Relaxed structures from a DFT study of CH2CHCHC adsorbed on Al/Rh-terminated RhAl(110)

They can include metastable forms and reference structures, such as a clean host or a free molecule. Learned potentials proposed many of the starting structures, and made any amorphous part.

A slab (Al32C4H4Rh32), relaxed in rev-vdW-DF2 with the first 32 atoms held:
72
Lattice="10.3569 0 0 -3.4523 9.7646 0 0 0 25" pbc="T T F"
Rh 0.863 1.221 6
Al 3.452 1.221 6
Rh 6.042 1.221 6
Al 8.631 1.221 6
Al 0 3.662 6
Rh 2.589 3.662 6
Al 5.178 3.662 6
Rh 7.768 3.662 6
Rh -0.863 6.103 6
Al 1.726 6.103 6
Rh 4.315 6.103 6
Al 6.905 6.103 6
Al -1.726 8.544 6
Rh 0.863 8.544 6
Al 3.452 8.544 6
Rh 6.042 8.544 6
Al 0 0 8.114
Rh 2.589 0 8.114
Al 5.178 0 8.114
Rh 7.768 0 8.114
Rh -0.863 2.441 8.114
Al 1.726 2.441 8.114
Rh 4.315 2.441 8.114
Al 6.905 2.441 8.114
Al -1.726 4.882 8.114
Rh 0.863 4.882 8.114
Al 3.452 4.882 8.114
Rh 6.042 4.882 8.114
Rh -2.589 7.324 8.114
Al 0 7.324 8.114
Rh 2.589 7.324 8.114
Al 5.179 7.324 8.114
Rh 0.868 1.217 10.174
Al 3.443 1.209 10.235
Rh 6.019 1.231 10.223
Al 8.629 1.215 10.236
Al 0 3.672 10.226
Rh 2.594 3.657 10.176
Rh 7.735 3.674 10.224
Rh -0.879 6.109 10.182
Al 1.712 6.114 10.239
Rh 4.341 6.089 10.21
Rh 6.054 8.533 10.176
Rh 0.862 8.555 10.201
Al 3.445 8.557 10.242
Al 5.185 3.677 10.258
Al 6.9 6.102 10.274
Al -1.722 8.542 10.251
Rh 2.594 0.011 12.244
Rh -0.833 2.45 12.219
Rh 0.83 4.901 12.242
Rh 2.583 7.356 12.243
Rh 4.424 9.677 12.241
Rh 4.211 2.539 12.261
Rh -2.585 7.324 12.264
Al 0.048 0.011 12.43
Al 7.015 2.361 12.385
Al 1.691 2.475 12.423
Al 3.348 4.949 12.378
Rh 5.971 4.878 12.449
Al 8.626 4.878 12.405
Al 0.003 7.332 12.45
Al 5.184 7.293 12.425
Al 1.764 9.761 12.623
C 5.621 1.667 13.658
C 4.849 2.604 14.383
C 5.233 4.024 14.541
C 6.56 4.512 14.574
H 7.374 3.791 14.706
H 4.008 2.289 15.016
H 4.452 4.67 14.961
H 6.738 5.483 15.041

A slab (Al32C4H4Rh32), relaxed in rev-vdW-DF2 with the first 32 atoms held:
72
Lattice="10.3569 0 0 -3.4523 9.7646 0 0 0 25" pbc="T T F"
Rh 0.863 1.221 6
Al 3.452 1.221 6
Rh 6.042 1.221 6
Al 8.631 1.221 6
Al 0 3.662 6
Rh 2.589 3.662 6
Al 5.178 3.662 6
Rh 7.768 3.662 6
Rh -0.863 6.103 6
Al 1.726 6.103 6
Rh 4.315 6.103 6
Al 6.905 6.103 6
Al -1.726 8.544 6
Rh 0.863 8.544 6
Al 3.452 8.544 6
Rh 6.042 8.544 6
Al 0 0 8.114
Rh 2.589 0 8.114
Al 5.178 0 8.114
Rh 7.768 0 8.114
Rh -0.863 2.441 8.114
Al 1.726 2.441 8.114
Rh 4.315 2.441 8.114
Al 6.905 2.441 8.114
Al -1.726 4.882 8.114
Rh 0.863 4.882 8.114
Al 3.452 4.882 8.114
Rh 6.042 4.882 8.114
Rh -2.589 7.324 8.114
Al 0 7.324 8.114
Rh 2.589 7.324 8.114
Al 5.179 7.324 8.114
Rh 0.841 1.231 10.222
Al 3.451 1.214 10.236
Rh 6.046 1.217 10.174
Al 8.621 1.208 10.233
Rh 2.557 3.673 10.224
Al 5.178 3.671 10.226
Rh 7.772 3.656 10.176
Rh -0.838 6.089 10.209
Rh 4.299 6.109 10.183
Al 6.89 6.113 10.239
Rh 0.875 8.533 10.177
Al -1.734 8.557 10.242
Rh 6.041 8.555 10.202
Al 0.007 3.677 10.258
Al 1.722 6.101 10.276
Al 3.456 8.541 10.25
Rh 7.771 0.01 12.243
Rh 4.346 2.45 12.219
Rh 6.008 4.899 12.242
Rh -2.595 7.354 12.242
Rh -0.755 9.676 12.243
Rh 9.39 2.534 12.259
Rh 2.593 7.324 12.265
Al 5.226 0.011 12.431
Al 1.837 2.363 12.385
Al 6.87 2.474 12.424
Rh 0.791 4.875 12.447
Al 3.447 4.878 12.406
Al 8.527 4.947 12.376
Al 0.007 7.291 12.426
Al 5.181 7.33 12.45
Al -3.417 9.757 12.617
C 0.446 1.66 13.653
C -0.331 2.593 14.379
C 0.049 4.013 14.538
C 1.375 4.502 14.573
H 2.187 3.781 14.708
H 9.185 2.274 15.009
H -0.735 4.657 14.957
H 1.553 5.474 15.037

A slab (Al32C4H4Rh32), relaxed in rev-vdW-DF2 with the first 32 atoms held:
72
Lattice="10.3569 0 0 -3.4523 9.7646 0 0 0 25" pbc="T T F"
Rh 0.863 1.221 6
Al 3.452 1.221 6
Rh 6.042 1.221 6
Al 8.631 1.221 6
Al 0 3.662 6
Rh 2.589 3.662 6
Al 5.178 3.662 6
Rh 7.768 3.662 6
Rh -0.863 6.103 6
Al 1.726 6.103 6
Rh 4.315 6.103 6
Al 6.905 6.103 6
Al -1.726 8.544 6
Rh 0.863 8.544 6
Al 3.452 8.544 6
Rh 6.042 8.544 6
Al 0 0 8.114
Rh 2.589 0 8.114
Al 5.178 0 8.114
Rh 7.768 0 8.114
Rh -0.863 2.441 8.114
Al 1.726 2.441 8.114
Rh 4.315 2.441 8.114
Al 6.905 2.441 8.114
Al -1.726 4.882 8.114
Rh 0.863 4.882 8.114
Al 3.452 4.882 8.114
Rh 6.042 4.882 8.114
Rh -2.589 7.324 8.114
Al 0 7.324 8.114
Rh 2.589 7.324 8.114
Al 5.179 7.324 8.114
Rh 0.856 1.229 10.187
Al 3.452 1.225 10.236
Rh 6.052 1.215 10.184
Al 0.001 3.66 10.246
Rh 2.584 3.677 10.204
Al 5.186 3.656 10.244
Rh 7.777 3.654 10.184
Rh -0.863 6.089 10.194
Al 1.716 6.109 10.245
Rh 4.298 6.102 10.204
Al 6.9 6.101 10.236
Al -1.732 8.549 10.246
Rh 0.875 8.55 10.192
Al 3.455 8.546 10.244
Rh 6.032 8.547 10.186
Al 8.632 1.22 10.257
Rh 2.571 0.033 12.245
Rh 4.319 2.416 12.239
Rh 6.065 4.886 12.239
Rh 7.732 7.329 12.245
Rh -0.848 2.471 12.262
Rh 0.869 4.997 12.337
Rh 2.483 7.287 12.331
Rh 4.293 9.739 12.261
Al 10.347 0.006 12.421
Al 6.902 2.441 12.417
Al 5.138 7.304 12.447
Al -0.095 7.393 12.423
Al 1.73 2.485 12.45
Al 3.555 4.807 12.492
Al -1.715 4.902 12.474
Al 1.711 9.748 12.478
C 2.17 5.798 13.734
C 2.507 5.569 15.034
H 3.689 7.352 15.371
H 2.117 4.664 15.523
C 3.333 6.432 15.847
C 3.66 6.158 17.124
H 3.308 5.25 17.619
H 4.285 6.833 17.707

A slab (Al32C4H4Rh32), relaxed in rev-vdW-DF2 with the first 32 atoms held:
72
Lattice="10.3569 0 0 -3.4523 9.7646 0 0 0 25" pbc="T T F"
Rh 0.863 1.221 6
Al 3.452 1.221 6
Rh 6.042 1.221 6
Al 8.631 1.221 6
Al 0 3.662 6
Rh 2.589 3.662 6
Al 5.178 3.662 6
Rh 7.768 3.662 6
Rh -0.863 6.103 6
Al 1.726 6.103 6
Rh 4.315 6.103 6
Al 6.905 6.103 6
Al -1.726 8.544 6
Rh 0.863 8.544 6
Al 3.452 8.544 6
Rh 6.042 8.544 6
Al 0 0 8.114
Rh 2.589 0 8.114
Al 5.178 0 8.114
Rh 7.768 0 8.114
Rh -0.863 2.441 8.114
Al 1.726 2.441 8.114
Rh 4.315 2.441 8.114
Al 6.905 2.441 8.114
Al -1.726 4.882 8.114
Rh 0.863 4.882 8.114
Al 3.452 4.882 8.114
Rh 6.042 4.882 8.114
Rh -2.589 7.324 8.114
Al 0 7.324 8.114
Rh 2.589 7.324 8.114
Al 5.179 7.324 8.114
Rh 0.855 1.224 10.179
Rh 6.003 1.236 10.231
Rh 7.781 3.646 10.175
Al -0.004 3.662 10.245
Rh 2.617 3.651 10.205
Rh -0.858 6.086 10.191
Al 1.715 6.116 10.249
Rh 4.314 6.124 10.179
Al 6.921 6.114 10.221
Al -1.736 8.542 10.244
Rh 0.878 8.544 10.208
Rh 6.027 8.552 10.182
Al 3.448 1.216 10.269
Al 8.621 1.212 10.253
Al 5.206 3.65 10.255
Al 3.44 8.538 10.277
Rh 2.555 0.005 12.248
Al 3.633 4.867 12.218
Rh 6.132 4.916 12.214
Rh 7.739 7.328 12.247
Al 1.676 2.464 12.343
Rh 9.489 2.45 12.258
Rh 0.872 4.962 12.318
Rh 4.283 9.747 12.265
Rh 4.306 2.439 12.447
Al 6.922 2.449 12.404
Rh 2.471 7.228 12.403
Al -0.102 7.363 12.445
Al 6.879 9.752 12.446
Al -1.689 4.906 12.508
Al 5.159 7.34 12.454
Al 1.711 9.717 12.461
C 2.292 5.525 13.664
C 3.296 3.291 14.414
C 3.224 4.779 14.369
H 2.343 2.774 14.613
C 4.488 2.581 14.677
H 4.045 5.293 14.894
H 5.382 3.146 14.952
H 4.417 1.576 15.093

A slab (Al32C4H4Rh32), relaxed in rev-vdW-DF2 with the first 32 atoms held:
72
Lattice="10.3569 0 0 -3.4523 9.7646 0 0 0 25" pbc="T T F"
Rh 0.863 1.221 6
Al 3.452 1.221 6
Rh 6.042 1.221 6
Al 8.631 1.221 6
Al 0 3.662 6
Rh 2.589 3.662 6
Al 5.178 3.662 6
Rh 7.768 3.662 6
Rh -0.863 6.103 6
Al 1.726 6.103 6
Rh 4.315 6.103 6
Al 6.905 6.103 6
Al -1.726 8.544 6
Rh 0.863 8.544 6
Al 3.452 8.544 6
Rh 6.042 8.544 6
Al 0 0 8.114
Rh 2.589 0 8.114
Al 5.178 0 8.114
Rh 7.768 0 8.114
Rh -0.863 2.441 8.114
Al 1.726 2.441 8.114
Rh 4.315 2.441 8.114
Al 6.905 2.441 8.114
Al -1.726 4.882 8.114
Rh 0.863 4.882 8.114
Al 3.452 4.882 8.114
Rh 6.042 4.882 8.114
Rh -2.589 7.324 8.114
Al 0 7.324 8.114
Rh 2.589 7.324 8.114
Al 5.179 7.324 8.114
Rh 0.872 1.218 10.175
Al 3.46 1.216 10.247
Rh 6.035 1.223 10.186
Al 8.626 1.214 10.227
Al 0.011 3.658 10.234
Rh 2.602 3.654 10.185
Rh 7.734 3.683 10.216
Rh -0.867 6.103 10.208
Al 1.718 6.108 10.24
Rh 4.341 6.078 10.213
Rh 0.855 8.536 10.202
Al 3.446 8.549 10.24
Rh 6.05 8.55 10.174
Al -1.713 8.55 10.237
Al 5.181 3.66 10.28
Al 6.9 6.107 10.253
Rh 2.596 0.003 12.242
Rh 7.762 0.006 12.249
Rh 9.495 2.411 12.216
Rh 0.943 4.85 12.236
Rh 2.587 7.317 12.242
Rh 7.726 7.376 12.243
Rh 4.319 2.436 12.268
Al -1.663 4.817 12.324
Al 10.342 0.013 12.442
Al 1.727 2.413 12.428
Al 6.902 2.414 12.403
Al 3.472 4.875 12.407
Rh 6.075 4.955 12.434
Al 5.149 7.377 12.378
Al 1.728 9.751 12.455
Al 0.037 7.326 12.627
C -1.456 6.492 13.685
C 7.1 4.869 14.513
C -1.882 5.441 14.483
C 5.896 5.613 14.554
H 5.965 6.692 14.723
H 7.057 3.854 14.928
H 5.023 5.139 15.007
H -1.174 4.946 15.163
